Relaxed point defects in CuBe2GaTe4 (I-4)

Each is one defect in a periodic cell, named by the atoms that it adds and removes. Nearby atoms may have rearranged, and its site needn't be the most stable one. Unless it was free, the lattice is the bulk crystal's, which may come from another functional.

Ga in place of one Cu atom (Be12Cu5Ga7Te24, charge +2), loosely relaxed in r2SCAN+rVV10:
48
Lattice="2.9079 -8.7237 -5.7961 2.9079 8.7237 -5.7961 8.7237 -2.9079 5.7961" pbc="T T T"
Ga 5.818 0.002 -11.585
Be 8.752 -0.05 -8.666
Ga 5.904 -2.945 -8.644
Ga 5.729 2.96 -8.63
Te 4.327 -4.457 -7.202
Te 7.309 -1.322 -7.177
Te 4.317 1.326 -7.184
Be 5.839 -5.786 -5.855
Cu 8.71 -2.918 -5.786
Be 5.81 0.002 -5.783
Cu 8.708 2.897 -5.8
Be 11.589 0.011 -5.75
Be 5.836 5.798 -5.747
Te 7.134 -4.338 -4.384
Te 4.468 -1.492 -4.394
Te 10.278 -1.492 -4.388
Te 7.152 1.481 -4.39
Te 4.486 4.311 -4.394
Te 4.509 -7.244 -4.34
Te 12.937 -4.382 -4.346
Ga 2.963 0.083 -2.961
Ga 8.725 -5.812 -2.904
Be 5.806 -2.901 -2.902
Be 11.599 -2.859 -2.88
Ga 8.701 -0.009 -2.897
Be 5.827 2.894 -2.909
Be 11.566 2.891 -2.929
Ga 8.681 5.725 -2.943
Te 10.164 -10.033 -1.454
Te 1.468 -1.589 -1.458
Te 7.241 -7.388 -1.411
Te 4.387 -4.235 -1.403
Te 10.21 -4.242 -1.417
Te 7.227 -1.576 -1.409
Te 4.414 1.577 -1.399
Te 10.206 1.561 -1.421
Te 7.213 4.237 -1.395
Be 8.707 2.875 -0.063
Cu 11.62 -5.803 -0.005
Be 8.722 -2.901 -0.03
Cu 5.832 0.001 0
Cu 11.626 0.009 -0.006
Te 10.047 -7.217 1.4
Te 7.389 -4.399 1.37
Te 4.265 -1.416 1.41
Te 10.051 -1.412 1.385
Te 7.396 1.426 1.405
Be 8.776 0.032 2.864

Ga in place of one Cu atom (Be12Cu5Ga7Te24, charge +1, atomic moments summing to 0.6 μB), relaxed in r2SCAN+rVV10:
48
Lattice="2.9079 -8.7237 -5.7961 2.9079 8.7237 -5.7961 8.7237 -2.9079 5.7961" pbc="T T T"
Be 8.751 -0.057 -8.675
Ga 5.713 2.93 -8.714
Ga 5.892 -2.951 -8.633
Te 4.323 -4.474 -7.185
Te 7.309 -1.325 -7.177
Te 4.292 1.323 -7.163
Be 5.864 -5.796 -5.854
Ga 2.929 -8.693 -5.781
Cu 8.717 -2.912 -5.78
Be 5.801 0.001 -5.789
Cu 8.709 2.892 -5.815
Be 5.837 5.8 -5.77
Be 11.58 0.042 -5.746
Te 7.138 -4.329 -4.376
Te 4.488 -1.502 -4.391
Te 10.285 -1.483 -4.383
Te 7.153 1.481 -4.397
Te 4.489 4.321 -4.394
Te 4.603 -7.264 -4.334
Te 12.935 -4.388 -4.333
Ga 2.972 0.065 -2.955
Ga 8.688 5.735 -2.991
Ga 8.726 -5.81 -2.898
Be 5.801 -2.915 -2.88
Be 11.604 -2.856 -2.872
Ga 8.701 -0.007 -2.895
Be 5.834 2.902 -2.911
Be 11.562 2.904 -2.922
Te 1.469 -1.6 -1.47
Te 10.144 -9.996 -1.431
Te 7.23 -7.389 -1.429
Te 4.37 -4.257 -1.414
Te 10.226 -4.233 -1.426
Te 7.232 -1.581 -1.4
Te 4.434 1.581 -1.417
Te 10.201 1.565 -1.413
Te 7.209 4.231 -1.395
Be 8.692 2.873 -0.052
Cu 11.621 -5.798 -0.001
Be 8.731 -2.918 -0.022
Cu 5.826 -0.002 0.004
Cu 11.615 0.014 0.015
Te 9.994 -7.158 1.391
Te 7.425 -4.443 1.357
Te 4.217 -1.391 1.396
Te 10.044 -1.419 1.405
Te 7.397 1.416 1.416
Be 8.763 0.023 2.888

Ga in place of one Be atom (Be11Cu6Ga7Te24, charge +1), loosely relaxed in r2SCAN+rVV10:
48
Lattice="2.9079 -8.7237 -5.7961 2.9079 8.7237 -5.7961 8.7237 -2.9079 5.7961" pbc="T T T"
Cu 5.816 0.005 -11.585
Ga 5.781 -2.887 -8.662
Te 4.325 -4.479 -7.193
Te 7.301 -1.34 -7.21
Te 4.326 1.337 -7.209
Be 5.783 -5.795 -5.763
Cu 8.696 -2.878 -5.76
Be 5.783 -0.032 -5.836
Te 7.235 1.41 -4.479
Te 4.398 4.394 -4.478
Te 4.473 -7.303 -4.377
Te 7.149 -4.333 -4.381
Te 12.969 -4.323 -4.378
Te 4.481 -1.49 -4.393
Te 10.311 -1.484 -4.387
Be 5.816 -8.719 -2.9
Ga 2.902 -5.81 -2.901
Ga 8.729 -5.811 -2.894
Be 5.811 -2.911 -2.903
Be 11.627 -2.91 -2.899
Ga 2.869 -0.032 -2.939
Ga 8.751 -0.045 -2.869
Ga 5.821 2.905 -2.891
Te 10.232 -10.039 -1.399
Te 7.25 -7.391 -1.419
Te 4.393 -4.243 -1.412
Te 10.212 -4.24 -1.409
Te 1.402 -1.57 -1.414
Te 7.228 -1.58 -1.405
Te 10.199 1.576 -1.417
Te 4.314 1.484 -1.318
Te 7.318 4.334 -1.311
Be 8.728 -8.718 -0.007
Cu 5.847 -5.795 -0.032
Cu 11.622 -5.811 0.002
Be 2.925 -2.884 -0.043
Be 8.724 -2.912 -0.014
Cu 5.833 -0.032 0.038
Cu 11.6 -0.027 -0.03
Be 8.751 2.882 0.034
Te 10.057 -7.237 1.405
Te 7.396 -4.396 1.4
Te 4.235 -1.441 1.424
Te 10.047 -1.421 1.403
Te 7.388 1.422 1.413
Be 8.721 -5.825 2.888
Ga 5.874 -2.871 2.879
Be 8.73 0.009 2.897

Be in place of one Cu atom (Be33Cu15Ga16Te64, charge +1), relaxed in r2SCAN+rVV10:
128
Lattice="0 -11.6315 -11.5921 -11.6315 0 -11.5921 11.6315 0 -11.5921" pbc="T T T"
Te -1.489 -10.297 -30.372
Be -5.813 -11.629 -28.976
Te -4.484 -10.138 -27.571
Te 1.333 -10.138 -27.569
Te -1.327 -7.309 -27.572
Ga -2.906 -11.628 -26.085
Be -5.806 -8.713 -26.074
Be -0.001 -8.725 -26.069
Be 5.814 -8.727 -26.067
Ga 2.907 -5.824 -26.085
Te -7.229 -10.052 -24.585
Te -1.426 -10.058 -24.588
Te 4.387 -10.06 -24.589
Te -4.386 -7.384 -24.585
Te 1.429 -7.393 -24.589
Te -1.424 -4.253 -24.594
Cu -5.807 -11.63 -23.189
Be -2.904 -8.722 -23.18
Be 2.908 -8.728 -23.177
Be 8.725 -8.73 -23.153
Cu -5.815 -5.815 -23.182
Cu 0.004 -5.823 -23.192
Be 2.907 -2.898 -23.152
Te -10.108 -10.239 -21.806
Te -4.234 -10.216 -21.78
Te 1.577 -10.219 -21.779
Te 7.383 -10.215 -21.776
Te -7.405 -7.245 -21.777
Te -1.573 -7.23 -21.777
Te 4.242 -7.233 -21.782
Te -4.224 -4.383 -21.779
Te 1.587 -4.413 -21.783
Te -1.522 -1.39 -21.805
Be 2.906 -11.63 -20.278
Be 8.723 -11.606 -20.28
Ga -5.807 -8.727 -20.299
Ga 0.005 -8.726 -20.297
Ga 5.809 -8.715 -20.283
Ga 11.582 -8.702 -20.275
Be -2.904 -5.814 -20.281
Be 2.919 -5.823 -20.272
Be 8.711 -5.806 -20.273
Ga 0.051 -2.929 -20.273
Ga 5.823 -2.915 -20.282
Be 2.908 -0.023 -20.278
Te -7.306 -10.292 -18.805
Te -1.481 -10.293 -18.798
Te 4.335 -10.298 -18.794
Te -10.151 -7.163 -18.8
Te -4.334 -7.148 -18.796
Te 1.481 -7.15 -18.796
Te 7.296 -7.148 -18.791
Te -7.298 -4.483 -18.797
Te -1.481 -4.466 -18.799
Te 4.336 -4.481 -18.791
Te -4.326 -1.338 -18.806
Te 1.489 -1.331 -18.779
Be 0 -11.63 -17.398
Cu -8.724 -8.726 -17.392
Cu -2.906 -8.723 -17.399
Cu 2.915 -8.717 -17.402
Cu 8.719 -8.717 -17.388
Be -5.817 -5.816 -17.385
Be 0.002 -5.817 -17.381
Be 5.816 -5.814 -17.38
Be 11.629 -5.812 -17.382
Cu -2.909 -2.904 -17.392
Cu 2.914 -2.912 -17.387
Be -0.001 0.001 -17.369
Be 5.813 0 -17.383
Te -4.473 -10.134 -15.974
Te 1.329 -10.129 -15.997
Te -7.144 -7.31 -15.983
Te -1.335 -7.317 -15.97
Te 4.487 -7.309 -15.982
Te -10.295 -4.312 -15.97
Te -4.488 -4.321 -15.983
Te 1.329 -4.32 -15.98
Te 7.147 -4.32 -15.981
Te -7.158 -1.495 -15.975
Te -1.333 -1.493 -15.978
Te 4.485 -1.492 -15.978
Ga 2.927 -11.582 -14.518
Be 0.026 -8.722 -14.48
Ga -2.907 -5.807 -14.494
Ga 2.916 -5.808 -14.507
Ga 8.717 -5.823 -14.506
Be -5.814 -2.904 -14.476
Be 0 -2.905 -14.477
Be 5.807 -2.917 -14.481
Be 11.606 -2.907 -14.479
Ga 2.906 -0.004 -14.493
Ga 8.707 -0.046 -14.517
Te -1.395 -10.113 -12.967
Te -4.372 -7.402 -12.998
Te 1.426 -7.377 -13.003
Te -7.26 -4.227 -12.997
Te -1.43 -4.238 -12.996
Te 4.386 -4.246 -12.992
Te -4.388 -1.57 -12.998
Te 1.424 -1.571 -12.997
Te 7.23 -1.577 -12.994
Te -10.236 -1.515 -12.968
Be 0.002 -11.629 -11.591
Be 2.9 -8.723 -11.616
Cu -5.816 -5.815 -11.608
Cu -0.003 -5.808 -11.601
Be -2.908 -2.902 -11.586
Be 2.903 -2.908 -11.589
Be 8.734 -2.906 -11.617
Cu 0 0.001 -11.599
Cu 5.808 -0.001 -11.597
Te -1.585 -7.215 -10.189
Te -4.243 -4.397 -10.191
Te 1.574 -4.4 -10.186
Te -7.383 -1.413 -10.181
Te -1.577 -1.411 -10.186
Te 4.233 -1.414 -10.187
Be 2.903 -5.815 -8.689
Ga -0.005 -2.905 -8.705
Ga 5.807 -2.905 -8.708
Be -2.906 0 -8.686
Te -1.482 -4.479 -7.204
Te -4.335 -1.331 -7.201
Te 1.481 -1.337 -7.205
Cu -2.913 -2.912 -5.809
Cu 2.907 -2.908 -5.807
Te -1.327 -1.5 -4.405

One Cu vacancy (Be32Cu15Ga16Te64, charge -1), relaxed in r2SCAN+rVV10:
127
Lattice="0 -11.6315 -11.5921 -11.6315 0 -11.5921 11.6315 0 -11.5921" pbc="T T T"
Te -1.478 -10.291 -30.399
Be -0.002 -11.63 -28.992
Te -4.484 -10.135 -27.578
Te 1.327 -10.136 -27.58
Te -1.334 -7.307 -27.577
Ga 2.908 -11.627 -26.097
Be -5.823 -8.729 -26.07
Be -0.001 -8.721 -26.075
Te -7.254 -10.061 -24.596
Te -1.432 -10.058 -24.592
Te 4.387 -10.057 -24.591
Te -4.391 -7.388 -24.593
Te 1.426 -7.383 -24.593
Te -1.43 -4.236 -24.586
Cu -5.824 -11.63 -23.194
Cu -0.001 -11.63 -23.193
Cu 5.822 -11.63 -23.195
Be -8.745 -8.753 -23.15
Be -2.913 -8.722 -23.178
Be 2.907 -8.718 -23.181
Cu -0.001 -5.809 -23.191
Be -2.89 -2.877 -23.148
Te -10.113 -10.275 -21.846
Te -4.243 -10.217 -21.776
Te 1.576 -10.214 -21.777
Te 7.405 -10.217 -21.787
Te -7.397 -7.232 -21.783
Te -1.579 -7.228 -21.777
Te 4.239 -7.227 -21.776
Te -4.237 -4.398 -21.783
Te 1.573 -4.39 -21.776
Te -1.52 -1.355 -21.846
Be -8.757 -11.598 -20.307
Ga -11.588 -8.76 -20.334
Ga -5.829 -8.722 -20.293
Ga -0.004 -8.721 -20.289
Ga 5.826 -8.732 -20.307
Be -8.723 -5.82 -20.276
Be -2.913 -5.811 -20.274
Be 2.9 -5.807 -20.28
Be 8.729 -5.823 -20.281
Ga -5.806 -2.909 -20.292
Ga -0.044 -2.871 -20.335
Be -2.878 -0.033 -20.308
Te -7.303 -10.301 -18.799
Te -1.481 -10.297 -18.789
Te 4.337 -10.291 -18.796
Te -10.157 -7.152 -18.8
Te -4.34 -7.154 -18.796
Te 7.293 -7.151 -18.796
Te 1.479 -7.149 -18.791
Te -7.297 -4.477 -18.796
Te -1.479 -4.476 -18.802
Te 4.336 -4.479 -18.796
Te -4.332 -1.328 -18.8
Te 1.475 -1.339 -18.805
Be -5.818 -11.627 -17.384
Be -0.001 -11.63 -17.367
Cu -8.725 -8.722 -17.403
Cu -2.911 -8.722 -17.392
Cu 2.905 -8.726 -17.392
Cu 8.728 -8.726 -17.404
Be -11.628 -5.813 -17.383
Be -5.819 -5.815 -17.385
Be -0.008 -5.815 -17.383
Be 5.815 -5.814 -17.384
Cu -2.911 -2.907 -17.403
Cu 2.903 -2.904 -17.403
Be -5.818 -0.002 -17.385
Te -4.482 -10.142 -15.976
Te 1.336 -10.137 -15.973
Te -7.15 -7.308 -15.983
Te -1.327 -7.316 -15.976
Te 4.485 -7.307 -15.982
Te -10.307 -4.312 -15.974
Te -4.486 -4.321 -15.983
Te 1.332 -4.322 -15.984
Te 7.146 -4.322 -15.981
Te -7.151 -1.488 -15.979
Te -1.331 -1.492 -15.988
Te 4.483 -1.495 -15.985
Ga -2.871 -11.591 -14.46
Be -5.812 -8.72 -14.483
Ga -8.724 -5.804 -14.502
Ga -2.912 -5.825 -14.503
Ga 2.901 -5.823 -14.491
Ga 8.73 -5.808 -14.491
Be -5.824 -2.909 -14.483
Be -0.002 -2.908 -14.484
Be 5.821 -2.901 -14.477
Ga -8.761 -0.043 -14.461
Ga -2.911 -0.003 -14.504
Be -0.034 -8.756 -14.448
Be -11.603 -2.874 -14.448
Te -4.386 -7.391 -12.995
Te 1.427 -7.395 -12.996
Te -7.252 -4.236 -12.994
Te -1.43 -4.246 -13.002
Te 4.388 -4.243 -13
Te -4.391 -1.572 -13
Te 1.429 -1.571 -13.001
Te 7.251 -1.569 -13.003
Te -1.355 -10.133 -12.93
Te -10.281 -1.496 -12.93
Be -2.872 -8.748 -11.627
Cu -5.818 -5.813 -11.605
Cu -0.001 -5.82 -11.6
Cu 5.815 -5.816 -11.596
Be -8.764 -2.88 -11.626
Be -2.91 -2.91 -11.59
Be 2.911 -2.906 -11.587
Te -1.573 -7.24 -10.185
Te -4.24 -4.402 -10.185
Te 1.578 -4.4 -10.187
Te -7.406 -1.412 -10.193
Te -1.577 -1.414 -10.185
Te 4.242 -1.412 -10.184
Ga -5.827 -2.899 -8.714
Ga 0.003 -2.909 -8.697
Be -2.911 0.001 -8.681
Be 2.908 0.001 -8.681
Te -1.483 -4.48 -7.201
Te -4.34 -1.338 -7.203
Te 1.478 -1.332 -7.197
Cu -2.906 -2.904 -5.8
Cu 2.907 -2.908 -5.8
Te -1.338 -1.492 -4.383

Cu in place of one Be atom (Be31Cu17Ga16Te64, charge -1), relaxed in r2SCAN+rVV10:
128
Lattice="0 -11.6315 -11.5921 -11.6315 0 -11.5921 11.6315 0 -11.5921" pbc="T T T"
Ga -0.002 -8.726 -31.872
Te -1.48 -10.303 -30.38
Be -5.814 -11.629 -28.969
Te 1.364 -10.176 -27.624
Te -4.478 -10.145 -27.57
Te -1.363 -7.277 -27.625
Ga 2.893 -11.63 -26.135
Be -5.803 -8.72 -26.075
Cu 0.001 -8.73 -26.078
Be 5.8 -8.727 -26.074
Be 0.004 -2.921 -26.07
Ga -2.904 -11.617 -26.042
Ga 2.9 -5.834 -26.043
Te -7.238 -10.056 -24.589
Te 4.372 -10.066 -24.602
Te -4.375 -7.383 -24.603
Te -1.429 -4.254 -24.595
Te -1.463 -10.09 -24.536
Te 1.459 -7.361 -24.537
Cu 5.808 -11.626 -23.201
Be -8.721 -8.722 -23.177
Be -2.92 -8.743 -23.18
Be 2.917 -8.705 -23.18
Be 8.718 -8.725 -23.179
Cu 0.005 -5.806 -23.177
Be -2.903 -2.915 -23.188
Be 2.913 -2.909 -23.176
Te -10.056 -10.215 -21.777
Te -4.249 -10.215 -21.771
Te 1.578 -10.216 -21.785
Te 7.387 -10.218 -21.776
Te -7.389 -7.23 -21.774
Te -1.58 -7.234 -21.785
Te 4.247 -7.233 -21.77
Te -4.239 -4.403 -21.78
Te 1.579 -4.397 -21.772
Te -1.577 -1.423 -21.778
Be -2.911 -11.63 -20.278
Be 2.903 -11.628 -20.278
Ga -5.817 -8.738 -20.289
Ga 0 -8.725 -20.306
Ga 5.815 -8.713 -20.29
Be -8.732 -5.819 -20.275
Be -2.907 -5.822 -20.279
Be 2.91 -5.817 -20.277
Be 8.722 -5.816 -20.272
Ga 0.012 -2.912 -20.294
Be -2.904 0 -20.276
Be 2.905 -0.001 -20.272
Te -7.296 -10.298 -18.795
Te -1.48 -10.295 -18.794
Te 4.337 -10.298 -18.793
Te -4.34 -7.151 -18.793
Te 1.478 -7.151 -18.794
Te 7.292 -7.152 -18.795
Te -10.156 -7.149 -18.786
Te -7.301 -4.482 -18.793
Te -1.485 -4.478 -18.796
Te 4.332 -4.481 -18.793
Te -4.336 -1.337 -18.793
Te 1.477 -1.345 -18.799
Cu -8.716 -8.727 -17.405
Cu -2.911 -8.724 -17.395
Cu 2.909 -8.723 -17.395
Cu 8.714 -8.722 -17.406
Be -5.823 -5.821 -17.377
Be -0.002 -5.812 -17.384
Be 5.819 -5.808 -17.382
Be 11.607 -5.808 -17.382
Cu -8.733 -2.917 -17.386
Cu -2.906 -2.903 -17.388
Cu 2.909 -2.908 -17.393
Be 0.019 -0.012 -17.381
Be 5.811 -0.007 -17.382
Te -4.488 -10.14 -15.981
Te 1.333 -10.141 -15.98
Te -7.157 -7.305 -15.979
Te -1.333 -7.307 -15.98
Te 4.488 -7.307 -15.983
Te -10.295 -4.339 -15.969
Te -4.488 -4.323 -15.983
Te 1.326 -4.317 -15.978
Te 7.134 -4.308 -15.977
Te -7.15 -1.495 -15.983
Te -1.342 -1.48 -15.971
Te 4.499 -1.509 -15.978
Be -0.001 -8.724 -14.48
Ga -2.914 -5.814 -14.492
Ga 2.909 -5.812 -14.502
Ga 8.739 -5.823 -14.544
Be -5.819 -2.909 -14.48
Be -0.007 -2.895 -14.477
Be 5.815 -2.909 -14.48
Ga -8.719 -0.002 -14.49
Te -1.43 -10.061 -12.998
Te -4.397 -7.391 -12.998
Te 1.427 -7.387 -12.998
Te -7.234 -4.231 -12.998
Te -1.431 -4.242 -12.995
Te 4.388 -4.244 -12.995
Te -10.204 -1.574 -12.995
Te -4.404 -1.588 -12.999
Te 1.427 -1.564 -13.002
Te 7.242 -1.574 -12.996
Cu -5.818 -5.812 -11.597
Cu -0.003 -5.815 -11.597
Cu 5.822 -5.824 -11.608
Be -2.917 -2.907 -11.585
Be 2.9 -2.903 -11.595
Cu -5.816 -0.004 -11.598
Cu -0.007 -0.013 -11.586
Te -1.578 -7.234 -10.184
Te -4.24 -4.403 -10.181
Te 1.575 -4.396 -10.186
Te -7.395 -1.412 -10.181
Te -1.581 -1.42 -10.18
Te 4.237 -1.414 -10.188
Ga -5.816 -2.907 -8.697
Ga -0.014 -2.907 -8.701
Ga 5.814 -2.91 -8.702
Te -1.482 -4.473 -7.208
Te -4.333 -1.333 -7.201
Te 1.48 -1.34 -7.203
Cu -2.91 -2.909 -5.802
Be 0 -0.004 -5.792
Te -1.327 -1.499 -4.387
Ga -2.91 -0.006 -2.91
Cu -0.001 -0.002 -0.005

Be in place of one Ga atom (Be33Cu16Ga15Te64, charge -1), relaxed in r2SCAN+rVV10:
128
Lattice="0 -11.6315 -11.5921 -11.6315 0 -11.5921 11.6315 0 -11.5921" pbc="T T T"
Be 0.001 -8.723 -31.871
Be -2.867 -11.591 -31.849
Te -1.397 -10.221 -30.479
Be -0.029 -11.593 -29.019
Cu -2.879 -8.753 -29.021
Te -4.477 -10.133 -27.581
Te 1.33 -10.131 -27.589
Te -1.328 -7.315 -27.591
Ga 2.896 -11.621 -26.101
Be -5.819 -8.732 -26.07
Be 0 -8.723 -26.083
Ga -2.893 -5.827 -26.102
Te -7.258 -10.052 -24.578
Te -1.429 -10.06 -24.594
Te 4.389 -10.059 -24.593
Te -4.388 -7.386 -24.593
Te 1.429 -7.386 -24.596
Te -1.427 -4.242 -24.592
Cu -11.603 -11.602 -23.158
Cu 5.82 -11.627 -23.189
Be -2.91 -8.724 -23.182
Be 2.91 -8.72 -23.183
Cu 0.003 -5.814 -23.194
Be -2.903 -2.903 -23.175
Be -8.763 -8.748 -23.138
Te -4.241 -10.215 -21.778
Te 1.578 -10.215 -21.78
Te 7.398 -10.216 -21.783
Te -7.395 -7.23 -21.782
Te -1.576 -7.229 -21.779
Te 4.244 -7.23 -21.778
Te -4.24 -4.398 -21.778
Te 1.577 -4.397 -21.777
Te -1.573 -1.407 -21.781
Te -10.143 -10.118 -21.688
Be -8.769 -11.587 -20.304
Ga -5.83 -8.722 -20.294
Ga 0.001 -8.723 -20.293
Ga 5.834 -8.724 -20.295
Be -8.763 -5.855 -20.258
Be -2.909 -5.813 -20.276
Be 2.911 -5.813 -20.278
Ga -5.815 -2.908 -20.277
Ga 0.002 -2.89 -20.294
Te -10.233 -7.226 -18.886
Te -7.306 -10.292 -18.796
Te -1.481 -10.296 -18.794
Te 4.338 -10.294 -18.797
Te -4.337 -7.151 -18.795
Te 7.309 -7.154 -18.796
Te 1.482 -7.149 -18.793
Te -7.309 -4.492 -18.798
Te -1.478 -4.477 -18.796
Te 4.34 -4.477 -18.798
Te -4.322 -1.322 -18.798
Te 1.482 -1.329 -18.792
Be -5.82 -11.626 -17.392
Cu -8.75 -8.695 -17.429
Cu -2.907 -8.72 -17.394
Cu 2.911 -8.724 -17.394
Be -11.601 -5.853 -17.428
Be -5.822 -5.815 -17.384
Be 0 -5.812 -17.381
Be 5.824 -5.819 -17.392
Cu -2.907 -2.903 -17.396
Cu 2.908 -2.904 -17.401
Be -5.81 0.001 -17.384
Te -4.485 -10.138 -15.983
Te 1.334 -10.137 -15.977
Te -7.152 -7.313 -15.99
Te -1.33 -7.306 -15.978
Te 4.49 -7.306 -15.983
Te -10.303 -4.334 -15.993
Te -4.483 -4.322 -15.984
Te 1.336 -4.32 -15.981
Te 7.15 -4.323 -15.982
Te -7.147 -1.492 -15.984
Te -1.326 -1.48 -15.994
Te 4.486 -1.49 -15.982
Ga -2.897 -11.619 -14.489
Be -5.811 -8.714 -14.478
Be 0.002 -8.722 -14.47
Ga -8.72 -5.813 -14.508
Ga -2.909 -5.813 -14.488
Ga 2.903 -5.825 -14.49
Be -11.622 -2.91 -14.483
Be -5.816 -2.908 -14.482
Be -0.008 -2.904 -14.484
Be 5.818 -2.906 -14.481
Ga -8.72 -0.002 -14.487
Ga -2.91 -0.004 -14.508
Te -1.421 -10.059 -12.987
Te -4.372 -7.393 -12.987
Te 1.424 -7.384 -12.988
Te -1.421 -4.251 -12.99
Te -7.242 -4.243 -12.997
Te 4.389 -4.242 -12.998
Te -10.21 -1.562 -12.989
Te -4.39 -1.571 -12.999
Te 1.428 -1.571 -13
Te 7.246 -1.57 -12.999
Cu -5.807 -5.815 -11.601
Cu -0.025 -5.843 -11.567
Cu 5.815 -5.818 -11.596
Be -8.723 -2.901 -11.588
Be -2.908 -2.913 -11.59
Be 2.906 -2.909 -11.583
Cu -5.822 0.001 -11.601
Cu -0.001 0 -11.602
Be -2.867 -8.697 -11.547
Te -4.223 -4.413 -10.183
Te 1.577 -4.407 -10.19
Te -7.407 -1.4 -10.181
Te -1.575 -1.417 -10.186
Te 4.243 -1.415 -10.184
Te -1.486 -7.326 -10.097
Be -2.861 -5.858 -8.713
Ga -5.814 -2.908 -8.723
Ga 0.002 -2.924 -8.703
Be -2.909 -0.001 -8.687
Be 2.91 0 -8.684
Te -1.479 -4.486 -7.202
Te -4.337 -1.338 -7.205
Te 1.48 -1.336 -7.204
Cu -2.903 -2.91 -5.809
Cu 2.907 -2.912 -5.804
Be 0.003 0.001 -5.789
Te -1.33 -1.493 -4.389
